Relaxed structures from a DFT study of Ta on Mo's site beside O on S's site in free-standing monolayer 2H-MoS2

They can include metastable forms and reference structures, such as a clean host or a free molecule. Learned potentials proposed many of the starting structures, and made any amorphous part.

A slab (Mo35OS71Ta, charge +1, net moment 2 μB), relaxed in HSE06:
108
Lattice="18.902 0 0 -9.451 16.3696 0 0 0 19" pbc="T T F"
S -0.002 1.87 7.838
S 3.164 1.837 8.005
S 6.306 1.826 8.048
S 15.745 1.827 8.017
S -1.591 4.58 7.99
S 1.598 4.561 7.996
S 4.736 4.557 8.041
S 14.164 4.557 8.038
S -3.155 7.283 8.042
S 0.002 7.296 8.023
S 3.158 7.282 8.041
S -1.574 10.011 8.045
S 1.577 10.008 8.047
S -6.278 12.712 8.046
S 6.281 12.71 8.048
S -7.846 15.427 8.019
S 7.849 15.439 8.038
S -4.705 15.462 8.037
S -1.568 15.464 8.05
S 4.692 15.452 8.034
S 9.448 1.826 8.057
S 12.596 1.828 8.051
S 7.88 4.552 8.059
S 11.022 4.55 8.06
S 6.305 7.276 8.059
S 9.45 7.276 8.066
S 12.598 7.278 8.057
S -4.724 10 8.056
S 4.723 9.998 8.058
S 7.877 9.998 8.065
S 11.026 9.997 8.062
S -3.142 12.731 8.05
S -0.001 12.735 8.051
S 3.144 12.73 8.054
S 9.448 12.727 8.066
S 1.566 15.462 8.052
Mo 1.532 2.718 9.494
Mo -1.524 2.757 9.491
Mo 0.005 5.453 9.546
Mo 3.162 0.023 9.564
Mo 6.307 0.004 9.594
Mo 9.45 0.005 9.603
Mo 12.595 0.005 9.596
Ta 0.024 0.108 9.553
Mo 4.714 2.736 9.583
Mo 7.872 2.734 9.605
Mo 11.025 2.73 9.606
Mo 14.196 2.735 9.583
Mo 3.147 5.456 9.579
Mo 6.3 5.457 9.605
Mo 9.452 5.457 9.612
Mo 12.604 5.46 9.603
Mo 15.751 5.451 9.577
Mo -4.722 8.181 9.602
Mo -1.572 8.187 9.586
Mo 1.575 8.182 9.587
Mo 4.724 8.18 9.604
Mo 7.873 8.183 9.614
Mo 11.028 8.183 9.613
Mo -6.298 10.907 9.607
Mo -3.146 10.912 9.6
Mo 0.001 10.913 9.598
Mo 3.147 10.911 9.603
Mo 6.296 10.906 9.609
Mo 9.454 10.912 9.612
Mo -7.836 13.616 9.595
Mo -4.718 13.644 9.595
Mo -1.573 13.646 9.6
Mo 1.57 13.643 9.602
Mo 4.722 13.643 9.599
Mo 7.837 13.616 9.599
Mo 6.258 16.368 9.572
O -0.017 1.848 10.552
S 3.086 1.84 11.098
S 6.283 1.823 11.142
S 12.618 1.828 11.141
S 15.82 1.831 11.089
S -1.543 4.517 11.092
S 1.548 4.5 11.091
S 4.709 4.546 11.138
S 14.192 4.547 11.139
S -3.137 7.263 11.137
S 0.001 7.256 11.121
S 3.139 7.262 11.141
S -1.57 9.998 11.145
S 1.572 9.995 11.145
S -3.146 12.734 11.147
S -0.002 12.731 11.149
S 3.146 12.733 11.149
S 9.451 12.744 11.14
S -7.858 15.474 11.123
S -4.729 15.478 11.131
S -1.576 15.465 11.15
S 1.572 15.463 11.15
S 4.712 15.467 11.143
S 7.864 15.488 11.118
S 9.448 1.823 11.154
S 7.872 4.548 11.158
S 11.031 4.546 11.156
S 6.294 7.27 11.158
S 9.451 7.274 11.162
S 12.609 7.273 11.157
S -4.717 9.998 11.152
S 4.716 9.996 11.155
S 7.875 10.002 11.161
S 11.031 10.001 11.161
S -6.277 12.727 11.153
S 6.281 12.723 11.159

A slab (Mo35OS71Ta, charge +1, net moment 2 μB), relaxed in r2SCAN+rVV10:
108
Lattice="19.0338 0 0 -9.5169 16.4837 0 0 0 19" pbc="T T F"
S -0.001 1.871 7.824
S 3.184 1.848 8.003
S 6.35 1.836 8.048
S 12.686 1.838 8.049
S 15.852 1.843 8.005
S -1.602 4.598 7.993
S 1.605 4.593 7.995
S 4.768 4.588 8.04
S 14.264 4.588 8.039
S -3.177 7.333 8.041
S 0 7.346 8.022
S 3.179 7.334 8.041
S -1.585 10.081 8.044
S 1.588 10.078 8.045
S -6.325 12.805 8.046
S -3.165 12.818 8.049
S -0.001 12.823 8.05
S 6.328 12.802 8.046
S -7.91 15.541 8.019
S 7.911 15.545 8.022
S -4.739 15.567 8.034
S -1.578 15.571 8.048
S 1.579 15.568 8.048
S 4.735 15.565 8.033
S 9.515 1.838 8.057
S 7.935 4.584 8.059
S 11.1 4.582 8.059
S 6.349 7.327 8.058
S 9.516 7.328 8.065
S 12.686 7.33 8.057
S -4.758 10.071 8.055
S 4.757 10.07 8.056
S 7.933 10.071 8.062
S 11.103 10.069 8.061
S 3.167 12.819 8.05
S 9.515 12.818 8.06
Ta 0.003 0.111 9.544
Mo -1.532 2.744 9.493
Mo 1.532 2.734 9.495
Mo 3.183 0.019 9.567
Mo 6.348 0.002 9.599
Mo 9.519 0.001 9.609
Mo 12.685 0.005 9.6
Mo 15.844 0.011 9.568
Mo 11.103 2.75 9.611
Mo 4.746 2.751 9.588
Mo 7.928 2.754 9.611
Mo 14.295 2.751 9.587
Mo -3.171 5.49 9.583
Mo 0.003 5.489 9.55
Mo 3.168 5.495 9.584
Mo 6.34 5.495 9.611
Mo 9.519 5.494 9.619
Mo 12.693 5.499 9.61
Mo -4.753 8.237 9.609
Mo -1.583 8.244 9.592
Mo 1.582 8.24 9.593
Mo 4.757 8.237 9.61
Mo 7.929 8.243 9.62
Mo 11.104 8.241 9.619
Mo -6.342 10.987 9.613
Mo -3.17 10.988 9.607
Mo 0.002 10.988 9.603
Mo 3.169 10.99 9.608
Mo 6.341 10.985 9.614
Mo 9.519 10.992 9.617
Mo -7.899 13.72 9.599
Mo -4.751 13.738 9.601
Mo -1.584 13.742 9.606
Mo 1.582 13.738 9.607
Mo 4.756 13.738 9.602
Mo 7.899 13.721 9.6
O -0.004 1.855 10.56
S 3.102 1.849 11.105
S 15.934 1.845 11.103
S -1.552 4.532 11.098
S 1.554 4.528 11.099
S -0.001 7.305 11.134
S -7.929 15.597 11.125
S -4.764 15.584 11.143
S 4.76 15.582 11.145
S 7.931 15.602 11.125
S 6.326 1.834 11.154
S 9.515 1.834 11.166
S 12.71 1.837 11.153
S 4.739 4.576 11.15
S 7.926 4.579 11.171
S 11.109 4.577 11.17
S 14.293 4.576 11.15
S -3.158 7.312 11.151
S 3.16 7.314 11.153
S 6.338 7.322 11.172
S 9.516 7.327 11.176
S 12.697 7.325 11.171
S -4.751 10.07 11.166
S -1.581 10.068 11.158
S 1.583 10.065 11.159
S 4.75 10.069 11.167
S 7.93 10.076 11.174
S 11.106 10.074 11.174
S -6.327 12.821 11.165
S -3.169 12.822 11.161
S -0.001 12.821 11.162
S 3.171 12.824 11.162
S 6.329 12.819 11.167
S 9.516 12.839 11.153
S -1.586 15.572 11.163
S 1.587 15.57 11.163

A slab (Mo35OS71Ta, charge +1), relaxed in rev-vdW-DF2:
108
Lattice="19.0201 0 0 -9.5101 16.4719 0 0 0 19" pbc="T T F"
S 0.001 1.874 7.817
S 3.181 1.845 7.998
S 6.346 1.837 8.037
S 9.51 1.837 8.042
S 12.674 1.836 8.036
S 15.84 1.845 7.997
S -1.602 4.596 7.989
S 1.603 4.596 7.989
S 4.767 4.585 8.029
S 7.929 4.58 8.043
S 11.09 4.58 8.043
S 14.253 4.585 8.028
S -3.176 7.33 8.026
S 0 7.344 8.007
S 3.176 7.33 8.027
S 6.344 7.323 8.042
S 9.51 7.322 8.049
S 12.676 7.323 8.041
S -4.752 10.062 8.04
S -1.585 10.073 8.029
S 1.585 10.073 8.03
S 4.752 10.061 8.04
S 7.926 10.061 8.047
S 11.094 10.062 8.047
S -6.32 12.792 8.041
S -3.159 12.808 8.034
S 0 12.813 8.033
S 3.159 12.807 8.033
S 6.32 12.792 8.04
S 9.51 12.809 8.046
S -7.896 15.532 8.015
S 7.896 15.532 8.015
S -4.725 15.553 8.026
S -1.574 15.558 8.034
S 1.574 15.558 8.033
S 4.725 15.552 8.025
Ta 0.001 0.102 9.546
Mo -1.537 2.741 9.499
Mo 1.537 2.741 9.5
Mo 3.189 0.007 9.569
Mo 6.353 0.002 9.599
Mo 9.51 0.003 9.606
Mo 12.667 0.003 9.598
Mo 15.831 0.006 9.569
Mo 7.923 2.75 9.609
Mo 11.098 2.75 9.609
Mo 4.739 2.752 9.588
Mo 14.281 2.751 9.587
Mo -3.167 5.491 9.582
Mo 0 5.496 9.551
Mo 3.167 5.491 9.583
Mo 6.341 5.493 9.608
Mo 9.51 5.493 9.615
Mo 12.679 5.493 9.607
Mo -4.751 8.234 9.605
Mo -1.584 8.237 9.59
Mo 1.584 8.237 9.59
Mo 4.752 8.234 9.606
Mo 7.922 8.235 9.615
Mo 11.098 8.235 9.615
Mo -6.336 10.971 9.61
Mo -3.165 10.98 9.604
Mo 0 10.983 9.6
Mo 3.164 10.98 9.604
Mo 6.336 10.971 9.61
Mo 9.51 10.99 9.613
Mo -7.897 13.713 9.598
Mo -4.742 13.728 9.599
Mo -1.582 13.727 9.603
Mo 1.581 13.727 9.603
Mo 4.742 13.728 9.599
Mo 7.897 13.714 9.597
O 0 1.85 10.553
S 3.104 1.846 11.116
S 15.917 1.846 11.115
S -1.556 4.538 11.106
S 1.556 4.539 11.107
S 0 7.308 11.146
S -7.911 15.582 11.127
S 7.911 15.582 11.126
S 6.324 1.834 11.164
S 9.51 1.834 11.176
S 12.696 1.834 11.162
S 4.741 4.576 11.16
S 7.921 4.576 11.18
S 11.099 4.576 11.18
S 14.279 4.575 11.158
S -3.158 7.312 11.161
S 3.158 7.313 11.162
S 6.334 7.319 11.179
S 9.51 7.321 11.183
S 12.687 7.319 11.179
S -4.745 10.06 11.175
S -1.58 10.06 11.167
S 1.58 10.061 11.167
S 4.745 10.061 11.175
S 7.923 10.066 11.18
S 11.097 10.066 11.18
S -6.321 12.806 11.166
S -3.162 12.811 11.172
S 0 12.81 11.171
S 3.162 12.811 11.171
S 6.321 12.806 11.166
S 9.51 12.827 11.163
S -4.746 15.568 11.154
S -1.581 15.558 11.173
S 1.581 15.558 11.172
S 4.746 15.568 11.153

A slab (Mo35OS71Ta, net moment 1 μB), relaxed in rev-vdW-DF2:
108
Lattice="19.0201 0 0 -9.5101 16.4719 0 0 0 19" pbc="T T F"
S 0 1.871 7.817
S 3.179 1.845 7.992
S 6.344 1.836 8.033
S 9.51 1.836 8.041
S 12.677 1.836 8.032
S 15.842 1.845 7.991
S -1.601 4.592 7.983
S 1.601 4.592 7.983
S 4.764 4.584 8.026
S 7.928 4.58 8.043
S 11.092 4.58 8.043
S 14.256 4.584 8.025
S -3.175 7.327 8.026
S 0 7.339 8.007
S 3.175 7.327 8.026
S 6.343 7.323 8.042
S 9.51 7.322 8.049
S 12.677 7.323 8.042
S -4.753 10.062 8.039
S -1.585 10.071 8.03
S 1.585 10.071 8.03
S 4.753 10.062 8.039
S 7.925 10.063 8.046
S 11.095 10.063 8.046
S -6.325 12.796 8.035
S -3.162 12.808 8.034
S 0 12.813 8.034
S 3.162 12.808 8.033
S 6.325 12.796 8.034
S 9.51 12.808 8.041
S -7.899 15.533 8.001
S 7.899 15.533 8.001
S -4.731 15.553 8.019
S -1.577 15.558 8.033
S 1.577 15.558 8.032
S 4.731 15.553 8.018
Ta 0 0.097 9.538
Mo -1.536 2.738 9.497
Mo 1.536 2.738 9.497
Mo 3.184 0.01 9.563
Mo 6.346 0.002 9.596
Mo 9.51 0.003 9.605
Mo 12.674 0.002 9.595
Mo 15.836 0.01 9.563
Mo 7.922 2.749 9.608
Mo 11.099 2.749 9.607
Mo 4.739 2.751 9.585
Mo 14.281 2.751 9.585
Mo -3.164 5.488 9.582
Mo 0 5.489 9.55
Mo 3.164 5.488 9.582
Mo 6.338 5.492 9.607
Mo 9.51 5.492 9.615
Mo 12.682 5.492 9.606
Mo -4.751 8.233 9.606
Mo -1.583 8.235 9.59
Mo 1.583 8.235 9.59
Mo 4.751 8.233 9.606
Mo 7.923 8.236 9.615
Mo 11.097 8.236 9.615
Mo -6.335 10.976 9.609
Mo -3.166 10.98 9.604
Mo 0 10.981 9.6
Mo 3.166 10.98 9.604
Mo 6.335 10.976 9.609
Mo 9.51 10.986 9.611
Mo -7.905 13.716 9.594
Mo -4.747 13.729 9.597
Mo -1.582 13.728 9.603
Mo 1.582 13.728 9.602
Mo 4.747 13.729 9.597
Mo 7.905 13.716 9.593
O 0 1.85 10.564
S 3.101 1.844 11.115
S 15.919 1.845 11.115
S -1.555 4.531 11.112
S 1.554 4.531 11.112
S 0 7.301 11.145
S -7.918 15.587 11.132
S 7.917 15.587 11.132
S 6.321 1.834 11.163
S 9.51 1.833 11.174
S 12.7 1.834 11.162
S 4.738 4.573 11.16
S 7.92 4.575 11.179
S 11.101 4.575 11.178
S 14.282 4.572 11.159
S -3.157 7.308 11.162
S 3.157 7.308 11.162
S 6.333 7.319 11.178
S 9.51 7.321 11.183
S 12.687 7.319 11.178
S -4.747 10.062 11.175
S -1.581 10.059 11.167
S 1.581 10.059 11.167
S 4.747 10.062 11.175
S 7.923 10.069 11.18
S 11.097 10.069 11.18
S -6.328 12.813 11.168
S -3.166 12.813 11.17
S 0 12.811 11.17
S 3.166 12.814 11.17
S 6.328 12.813 11.167
S 9.51 12.828 11.161
S -4.757 15.57 11.152
S -1.585 15.559 11.17
S 1.586 15.56 11.17
S 4.757 15.57 11.152

A slab (Mo35OS71Ta, charge -1), relaxed in rev-vdW-DF2:
108
Lattice="19.0201 0 0 -9.5101 16.4719 0 0 0 19" pbc="T T F"
S 0 1.863 7.818
S 3.174 1.844 7.99
S 6.34 1.834 8.032
S 9.51 1.833 8.041
S 12.68 1.834 8.029
S 15.847 1.844 7.988
S -1.597 4.584 7.982
S 1.598 4.584 7.984
S 4.76 4.582 8.027
S 7.926 4.578 8.045
S 11.094 4.579 8.044
S 14.26 4.583 8.025
S -3.172 7.324 8.029
S 0 7.333 8.012
S 3.172 7.323 8.03
S 6.341 7.324 8.045
S 12.679 7.324 8.044
S -4.753 10.065 8.041
S -1.585 10.069 8.034
S 1.585 10.069 8.034
S 4.753 10.064 8.041
S 7.924 10.065 8.046
S 11.096 10.065 8.046
S -6.336 12.803 8.031
S -3.167 12.809 8.035
S 0 12.811 8.035
S 3.167 12.808 8.034
S 6.336 12.803 8.03
S 9.51 12.803 8.033
S -7.907 15.534 7.978
S 7.908 15.534 7.977
S -4.741 15.552 8.014
S -1.581 15.556 8.034
S 1.581 15.556 8.033
S 4.742 15.552 8.012
S 9.51 7.323 8.05
Ta 0 0.079 9.52
Mo -1.529 2.73 9.499
Mo 1.529 2.73 9.499
Mo 3.175 0.011 9.558
Mo 6.338 0 9.595
Mo 9.51 0 9.604
Mo 12.682 0 9.592
Mo 15.845 0.011 9.556
Mo 7.92 2.745 9.607
Mo 11.1 2.745 9.606
Mo 4.738 2.75 9.585
Mo 14.282 2.75 9.582
Mo -3.161 5.483 9.584
Mo 0 5.482 9.554
Mo 3.161 5.483 9.585
Mo 6.335 5.491 9.608
Mo 9.51 5.491 9.615
Mo 12.685 5.491 9.606
Mo -4.749 8.233 9.607
Mo -1.582 8.232 9.593
Mo 1.582 8.232 9.594
Mo 4.749 8.233 9.608
Mo 7.923 8.237 9.616
Mo 11.097 8.237 9.615
Mo -6.334 10.983 9.609
Mo -3.167 10.98 9.605
Mo 0 10.98 9.602
Mo 3.167 10.98 9.605
Mo 6.334 10.983 9.608
Mo 9.51 10.983 9.609
Mo -7.923 13.722 9.589
Mo -4.755 13.729 9.596
Mo -1.584 13.726 9.603
Mo 1.584 13.726 9.602
Mo 4.755 13.729 9.594
Mo 7.923 13.723 9.588
O -0.001 1.846 10.582
S 3.096 1.839 11.114
S 15.923 1.84 11.113
S -1.553 4.521 11.119
S 1.552 4.521 11.12
S 0 7.295 11.148
S -7.934 15.597 11.142
S 4.772 15.572 11.148
S 7.934 15.598 11.141
S 6.316 1.831 11.162
S 9.511 1.829 11.172
S 12.704 1.831 11.16
S 4.735 4.568 11.161
S 7.919 4.573 11.177
S 11.102 4.573 11.176
S 14.284 4.568 11.159
S -3.156 7.304 11.163
S 3.156 7.304 11.164
S 6.332 7.319 11.179
S 9.51 7.322 11.182
S 12.688 7.319 11.177
S -4.749 10.065 11.175
S -1.582 10.058 11.168
S 1.582 10.059 11.168
S 4.749 10.066 11.175
S 7.922 10.073 11.178
S 11.098 10.073 11.178
S -6.343 12.824 11.167
S -3.173 12.816 11.169
S 0 12.811 11.17
S 3.173 12.816 11.167
S 6.343 12.825 11.166
S 9.51 12.829 11.162
S -4.772 15.571 11.151
S -1.59 15.559 11.168
S 1.591 15.559 11.167
